Relaxed structures from a DFT study of MoHCp2 adsorbed on Si-terminated Mo3Si(110)

They can include metastable forms and reference structures, such as a clean host or a free molecule. Learned potentials proposed many of the starting structures, and made any amorphous part.

A slab (C10H11Mo73Si36), relaxed in rev-vdW-DF2 with the first 48 atoms held:
130
Lattice="14.6733 0 0 -4.8911 13.8341 0 0 0 25" pbc="T T F"
Si 7.337 0 6
Si 3.261 1.153 6
Si -0.815 2.306 6
Si 9.782 3.459 6
Si 5.706 4.611 6
Si 1.63 5.764 6
Si -2.446 6.917 6
Si 8.152 8.07 6
Si 4.076 9.223 6
Si 0 10.376 6
Si -4.076 11.528 6
Si 6.522 12.681 6
Mo 0.815 0.288 6.865
Mo 9.782 0.865 6.865
Mo 7.337 2.594 6.865
Mo 1.63 3.17 6.865
Mo -0.815 4.9 6.865
Mo 8.152 5.476 6.865
Mo 5.706 7.205 6.865
Mo 0 7.782 6.865
Mo -2.446 9.511 6.865
Mo 6.521 10.087 6.865
Mo 4.076 11.817 6.865
Mo -1.63 12.393 6.865
Mo 5.299 0.576 7.729
Mo 12.635 0.576 7.729
Mo 4.484 2.882 7.729
Mo 11.82 2.882 7.729
Mo 3.668 5.188 7.729
Mo 11.005 5.188 7.729
Mo 2.853 7.493 7.729
Mo 10.19 7.493 7.729
Mo 2.038 9.799 7.729
Mo 9.375 9.799 7.729
Mo 1.223 12.105 7.729
Mo 8.559 12.105 7.729
Mo 8.152 0.288 8.594
Mo 2.446 0.865 8.594
Mo 0 2.594 8.594
Mo 8.967 3.17 8.594
Mo 6.522 4.9 8.594
Mo 0.815 5.476 8.594
Mo -1.63 7.205 8.594
Mo 7.337 7.782 8.594
Mo 4.891 9.511 8.594
Mo -0.815 10.087 8.594
Mo -3.261 11.817 8.594
Mo 5.706 12.393 8.594
Si 0.015 0.007 9.437
Si 10.568 1.152 9.443
Si 6.539 2.308 9.44
Si 2.433 3.452 9.428
Si 8.957 5.759 9.42
Si 4.901 6.921 9.43
Si 0.798 8.068 9.435
Si -3.242 9.221 9.439
Si 7.321 10.37 9.437
Si 3.275 11.532 9.436
Si -0.828 12.677 9.434
Si -1.629 4.613 9.461
Mo 4.172 1.477 10.321
Mo 12.937 2.006 10.293
Mo 10.669 3.785 10.342
Mo 4.788 4.287 10.319
Mo 2.539 6.09 10.319
Mo 11.34 6.578 10.332
Mo 9.06 8.381 10.309
Mo 3.161 8.9 10.319
Mo 0.912 10.7 10.32
Mo 9.686 11.207 10.31
Mo 7.429 13.008 10.313
Mo 1.535 13.514 10.322
Mo 7.735 4.03 11.147
Mo 1.234 1.727 11.154
Mo 8.555 1.732 11.184
Mo 0.427 4.04 11.154
Mo -0.403 6.348 11.161
Mo 6.915 6.339 11.152
Mo -1.212 8.648 11.17
Mo 6.104 8.644 11.154
Mo -2.033 10.952 11.159
Mo 5.295 10.952 11.161
Mo -2.847 13.257 11.159
Mo 4.477 13.253 11.165
Mo 11.344 1.397 12.079
Mo 5.778 2.044 12.112
Mo 3.19 3.72 12.116
Mo 9.61 5.993 12.102
Mo 4.144 6.651 12.109
Mo 1.561 8.333 12.114
Mo 10.679 8.976 12.078
Mo 8.087 10.63 12.102
Mo 2.521 11.264 12.113
Mo -0.073 12.946 12.112
Mo 9.042 13.558 12.104
Mo 12.329 4.402 12.247
Si 13.795 2.229 12.628
Si 3.337 1.18 12.692
Si 5.627 4.582 12.688
Si 1.703 5.79 12.696
Si 12.111 6.926 12.731
Si 8.215 8.096 12.682
Si 3.998 9.192 12.69
Si 0.084 10.408 12.691
Si 10.523 11.501 12.685
Si 6.602 12.703 12.685
Si 2.363 13.802 12.696
Si 9.842 3.464 12.758
H -0.977 4.468 13.726
H 9.958 6.337 13.911
Mo 10.833 4.924 14.499
C 13.064 4.545 14.69
H -0.889 6.67 15.079
H 12.968 2.344 15.289
H 8.186 3.54 15.253
C -0.973 5.648 15.447
H 8.171 6.224 15.378
C 13.306 3.35 15.531
C 8.962 4.16 15.697
C 8.945 5.578 15.784
C 10.155 3.7 16.338
H 10.456 2.662 16.452
C 10.127 6.007 16.465
C -0.444 5.149 16.612
C -0.687 3.73 16.663
H 10.403 7.036 16.68
C 10.867 4.843 16.815
H 11.824 4.829 17.327
H 0.082 5.726 17.372
H -0.385 3.069 17.475

A slab (C10H11Mo73Si36), relaxed in rev-vdW-DF2 with the first 48 atoms held:
130
Lattice="14.6733 0 0 -4.8911 13.8341 0 0 0 25" pbc="T T F"
Si 7.337 0 6
Si 3.261 1.153 6
Si -0.815 2.306 6
Si 9.782 3.459 6
Si 5.706 4.611 6
Si 1.63 5.764 6
Si -2.446 6.917 6
Si 8.152 8.07 6
Si 4.076 9.223 6
Si 0 10.376 6
Si -4.076 11.528 6
Si 6.522 12.681 6
Mo 0.815 0.288 6.865
Mo 9.782 0.865 6.865
Mo 7.337 2.594 6.865
Mo 1.63 3.17 6.865
Mo -0.815 4.9 6.865
Mo 8.152 5.476 6.865
Mo 5.706 7.205 6.865
Mo 0 7.782 6.865
Mo -2.446 9.511 6.865
Mo 6.521 10.087 6.865
Mo 4.076 11.817 6.865
Mo -1.63 12.393 6.865
Mo 5.299 0.576 7.729
Mo 12.635 0.576 7.729
Mo 4.484 2.882 7.729
Mo 11.82 2.882 7.729
Mo 3.668 5.188 7.729
Mo 11.005 5.188 7.729
Mo 2.853 7.493 7.729
Mo 10.19 7.493 7.729
Mo 2.038 9.799 7.729
Mo 9.375 9.799 7.729
Mo 1.223 12.105 7.729
Mo 8.559 12.105 7.729
Mo 8.152 0.288 8.594
Mo 2.446 0.865 8.594
Mo 0 2.594 8.594
Mo 8.967 3.17 8.594
Mo 6.522 4.9 8.594
Mo 0.815 5.476 8.594
Mo -1.63 7.205 8.594
Mo 7.337 7.782 8.594
Mo 4.891 9.511 8.594
Mo -0.815 10.087 8.594
Mo -3.261 11.817 8.594
Mo 5.706 12.393 8.594
Si 0.019 0.004 9.429
Si 10.58 1.151 9.436
Si 6.543 2.305 9.438
Si 2.433 3.454 9.435
Si -1.617 4.615 9.433
Si 8.951 5.759 9.434
Si 4.905 6.93 9.438
Si 0.802 8.068 9.435
Si -3.252 9.225 9.425
Si 7.322 10.367 9.434
Si 3.271 11.538 9.448
Si -0.812 12.679 9.442
Mo 4.175 1.46 10.305
Mo 12.948 1.983 10.316
Mo 10.693 3.779 10.321
Mo 4.794 4.294 10.314
Mo 2.543 6.092 10.313
Mo 11.313 6.59 10.317
Mo 9.061 8.39 10.32
Mo 3.16 8.932 10.328
Mo 0.914 10.713 10.312
Mo 9.687 11.204 10.315
Mo 7.44 13.007 10.303
Mo 1.558 13.501 10.36
Mo -1.241 8.634 11.142
Mo -2.051 10.945 11.149
Mo 1.217 1.727 11.152
Mo 8.561 1.728 11.169
Mo 0.408 4.034 11.158
Mo 7.748 4.04 11.158
Mo -0.413 6.333 11.155
Mo 6.929 6.345 11.16
Mo 6.111 8.652 11.166
Mo 5.298 10.959 11.163
Mo -2.854 13.254 11.161
Mo 4.485 13.26 11.156
Mo 11.349 1.416 12.103
Mo 5.793 2.067 12.07
Mo 3.192 3.734 12.105
Mo 12.305 4.348 12.109
Mo 9.707 6.028 12.111
Mo 4.143 6.664 12.109
Mo 1.539 8.315 12.094
Mo 10.674 8.959 12.102
Mo 8.079 10.633 12.105
Mo -0.119 12.907 12.146
Mo 9.057 13.576 12.096
Mo 2.552 11.29 12.23
Si 0.078 10.353 12.623
Si 3.333 1.213 12.654
Si 13.785 2.279 12.687
Si 9.865 3.49 12.691
Si 5.628 4.592 12.683
Si 1.703 5.791 12.686
Si 12.148 6.886 12.687
Si 8.228 8.097 12.692
Si 3.986 9.194 12.706
Si 10.519 11.497 12.687
Si 6.637 12.712 12.657
Si 7.262 0.013 12.787
H -0.884 12.832 14.048
H 9.521 0.581 14.245
H 2.332 11.273 14.213
H 4.82 11.715 14.257
C -0.115 12.835 14.855
C 4.313 13.752 15.047
C 4.437 12.33 15.066
Mo 2.18 12.788 15.212
H 4.968 1.206 15.264
H -0.017 10.647 15.388
C 5.13 0.182 15.592
C 0.157 11.682 15.671
C 8.609 0.32 16.267
C 3.935 11.835 16.307
H 8.378 1.344 16.551
H 3.931 10.799 16.63
C 0.667 12.145 16.898
C 0.721 13.575 16.852
C 3.507 12.975 17.057
H 5.967 0.389 17.648
H 0.993 11.516 17.723
H 3.1 12.953 18.063

A slab (C10H11Mo73Si36), relaxed in rev-vdW-DF2 with the first 48 atoms held:
130
Lattice="14.6733 0 0 -4.8911 13.8341 0 0 0 25" pbc="T T F"
Si 7.337 0 6
Si 3.261 1.153 6
Si -0.815 2.306 6
Si 9.782 3.459 6
Si 5.706 4.611 6
Si 1.63 5.764 6
Si -2.446 6.917 6
Si 8.152 8.07 6
Si 4.076 9.223 6
Si 0 10.376 6
Si -4.076 11.528 6
Si 6.522 12.681 6
Mo 0.815 0.288 6.865
Mo 9.782 0.865 6.865
Mo 7.337 2.594 6.865
Mo 1.63 3.17 6.865
Mo -0.815 4.9 6.865
Mo 8.152 5.476 6.865
Mo 5.706 7.205 6.865
Mo 0 7.782 6.865
Mo -2.446 9.511 6.865
Mo 6.521 10.087 6.865
Mo 4.076 11.817 6.865
Mo -1.63 12.393 6.865
Mo 5.299 0.576 7.729
Mo 12.635 0.576 7.729
Mo 4.484 2.882 7.729
Mo 11.82 2.882 7.729
Mo 3.668 5.188 7.729
Mo 11.005 5.188 7.729
Mo 2.853 7.493 7.729
Mo 10.19 7.493 7.729
Mo 2.038 9.799 7.729
Mo 9.375 9.799 7.729
Mo 1.223 12.105 7.729
Mo 8.559 12.105 7.729
Mo 8.152 0.288 8.594
Mo 2.446 0.865 8.594
Mo 0 2.594 8.594
Mo 8.967 3.17 8.594
Mo 6.522 4.9 8.594
Mo 0.815 5.476 8.594
Mo -1.63 7.205 8.594
Mo 7.337 7.782 8.594
Mo 4.891 9.511 8.594
Mo -0.815 10.087 8.594
Mo -3.261 11.817 8.594
Mo 5.706 12.393 8.594
Si 0.012 0.009 9.437
Si 10.572 1.155 9.441
Si 6.537 2.307 9.435
Si 2.427 3.452 9.431
Si 8.952 5.758 9.44
Si 4.905 6.922 9.434
Si 0.805 8.067 9.423
Si -3.245 9.222 9.436
Si 7.323 10.365 9.438
Si 3.275 11.533 9.433
Si -0.829 12.677 9.432
Si -1.633 4.617 9.464
Mo 4.169 1.477 10.319
Mo 12.936 2.017 10.302
Mo 4.787 4.288 10.311
Mo 2.541 6.089 10.319
Mo 11.321 6.569 10.313
Mo 9.065 8.367 10.317
Mo 3.164 8.901 10.318
Mo 0.916 10.703 10.317
Mo 9.686 11.204 10.31
Mo 7.432 13.005 10.312
Mo 1.533 13.514 10.32
Mo 10.663 3.801 10.351
Mo 7.735 4.03 11.148
Mo -1.198 8.663 11.139
Mo 1.225 1.728 11.158
Mo 8.547 1.72 11.165
Mo 0.411 4.039 11.168
Mo -0.393 6.346 11.155
Mo 6.929 6.335 11.162
Mo 6.114 8.641 11.16
Mo 5.297 10.946 11.159
Mo -2.033 10.96 11.156
Mo 4.477 13.247 11.159
Mo -2.852 13.261 11.157
Mo 11.335 1.382 12.067
Mo 5.779 2.041 12.106
Mo 3.181 3.716 12.103
Mo 4.148 6.65 12.108
Mo 1.559 8.334 12.106
Mo 10.684 8.968 12.083
Mo 8.089 10.625 12.103
Mo 2.522 11.262 12.11
Mo -0.075 12.946 12.11
Mo 9.04 13.557 12.104
Mo 9.672 5.996 12.229
Mo 12.3 4.414 12.281
Si 13.774 2.244 12.643
Si 12.171 6.959 12.626
Si 3.335 1.18 12.69
Si 9.829 3.404 12.729
Si 5.61 4.574 12.674
Si 1.708 5.792 12.693
Si 8.23 8.087 12.695
Si 4.001 9.191 12.69
Si 0.082 10.407 12.687
Si 10.525 11.5 12.684
Si 6.602 12.692 12.681
Si 2.364 13.799 12.694
H -1.215 4.499 13.933
H 10.134 6.289 14.064
H 7.491 5.27 14.323
C 12.644 4.477 14.729
Mo 10.417 4.681 14.756
H 8.072 2.702 14.938
C 8.141 4.938 15.126
H 12.45 2.284 15.195
H -1.92 6.634 15.348
C 8.472 3.586 15.432
C 12.428 3.309 15.559
C 12.56 5.6 15.636
C 8.845 5.785 16.039
H 8.802 6.871 16.062
C 9.342 3.602 16.567
C 12.504 3.713 16.928
C 9.551 4.947 16.95
H 9.775 2.726 17.042
C 12.594 5.096 16.977
H 12.417 3.044 17.784
H 10.183 5.285 17.763
H 12.612 5.712 17.875

A slab (C10H11Mo73Si36), relaxed in rev-vdW-DF2 with the first 48 atoms held:
130
Lattice="14.6733 0 0 -4.8911 13.8341 0 0 0 25" pbc="T T F"
Si 7.337 0 6
Si 3.261 1.153 6
Si -0.815 2.306 6
Si 9.782 3.459 6
Si 5.706 4.611 6
Si 1.63 5.764 6
Si -2.446 6.917 6
Si 8.152 8.07 6
Si 4.076 9.223 6
Si 0 10.376 6
Si -4.076 11.528 6
Si 6.522 12.681 6
Mo 0.815 0.288 6.865
Mo 9.782 0.865 6.865
Mo 7.337 2.594 6.865
Mo 1.63 3.17 6.865
Mo -0.815 4.9 6.865
Mo 8.152 5.476 6.865
Mo 5.706 7.205 6.865
Mo 0 7.782 6.865
Mo -2.446 9.511 6.865
Mo 6.521 10.087 6.865
Mo 4.076 11.817 6.865
Mo -1.63 12.393 6.865
Mo 5.299 0.576 7.729
Mo 12.635 0.576 7.729
Mo 4.484 2.882 7.729
Mo 11.82 2.882 7.729
Mo 3.668 5.188 7.729
Mo 11.005 5.188 7.729
Mo 2.853 7.493 7.729
Mo 10.19 7.493 7.729
Mo 2.038 9.799 7.729
Mo 9.375 9.799 7.729
Mo 1.223 12.105 7.729
Mo 8.559 12.105 7.729
Mo 8.152 0.288 8.594
Mo 2.446 0.865 8.594
Mo 0 2.594 8.594
Mo 8.967 3.17 8.594
Mo 6.522 4.9 8.594
Mo 0.815 5.476 8.594
Mo -1.63 7.205 8.594
Mo 7.337 7.782 8.594
Mo 4.891 9.511 8.594
Mo -0.815 10.087 8.594
Mo -3.261 11.817 8.594
Mo 5.706 12.393 8.594
Si 0.002 -0.001 9.434
Si 10.587 1.136 9.444
Si 6.532 2.308 9.43
Si 2.432 3.451 9.431
Si -1.613 4.61 9.434
Si 8.951 5.759 9.439
Si 4.902 6.921 9.428
Si 0.803 8.066 9.43
Si -3.249 9.234 9.434
Si 7.32 10.383 9.443
Si 3.273 11.532 9.429
Si -0.831 12.678 9.431
Mo 4.169 1.474 10.319
Mo 12.96 1.954 10.312
Mo 10.7 3.758 10.311
Mo 4.793 4.286 10.319
Mo 2.545 6.087 10.316
Mo 11.316 6.594 10.304
Mo 9.052 8.416 10.312
Mo 3.163 8.901 10.32
Mo 0.913 10.7 10.319
Mo 9.68 11.236 10.314
Mo 1.532 13.51 10.322
Mo 7.43 12.999 10.388
Mo 0.419 4.041 11.146
Mo -2.026 10.954 11.145
Mo 1.216 1.72 11.164
Mo 8.544 1.726 11.158
Mo 7.728 4.03 11.153
Mo -0.401 6.344 11.152
Mo 6.913 6.332 11.152
Mo -1.216 8.647 11.153
Mo 6.098 8.64 11.154
Mo 5.279 10.94 11.159
Mo -2.864 13.259 11.165
Mo 4.46 13.254 11.158
Mo 11.307 1.418 12.131
Mo 5.777 2.044 12.109
Mo 3.178 3.715 12.102
Mo 12.324 4.36 12.082
Mo 9.729 6.031 12.101
Mo 4.148 6.651 12.109
Mo 1.545 8.329 12.104
Mo 10.699 8.966 12.08
Mo 8.047 10.613 12.142
Mo 2.514 11.265 12.111
Mo -0.087 12.94 12.104
Mo 9.053 13.572 12.281
Si 8.235 8.049 12.649
Si 3.333 1.179 12.689
Si 13.788 2.306 12.654
Si 9.838 3.522 12.652
Si 5.622 4.58 12.691
Si 1.708 5.791 12.687
Si 12.156 6.891 12.68
Si 3.987 9.186 12.693
Si 0.074 10.402 12.688
Si 10.544 11.48 12.658
Si 6.475 12.674 12.734
Si 2.354 13.806 12.697
H 10.989 1.974 14.027
H 8.155 9.921 13.969
H 8.869 13.469 14.261
C 7.881 10.751 14.702
C 11.305 1.204 14.787
H 5.663 10.414 14.898
H 9.363 0.115 15.104
Mo 7.351 12.946 15.134
C 6.588 10.787 15.333
H 13.321 1.987 15.385
H 9.925 11.313 15.447
C 10.354 0.376 15.471
C 12.437 1.408 15.64
C 8.859 11.227 15.64
C 6.795 11.265 16.655
C 10.91 0.103 16.755
C 12.201 0.718 16.845
C 8.186 11.553 16.834
H 6.026 11.356 17.415
H 5.523 13.396 17.554
H 12.877 0.674 17.694
H 8.647 11.954 17.733
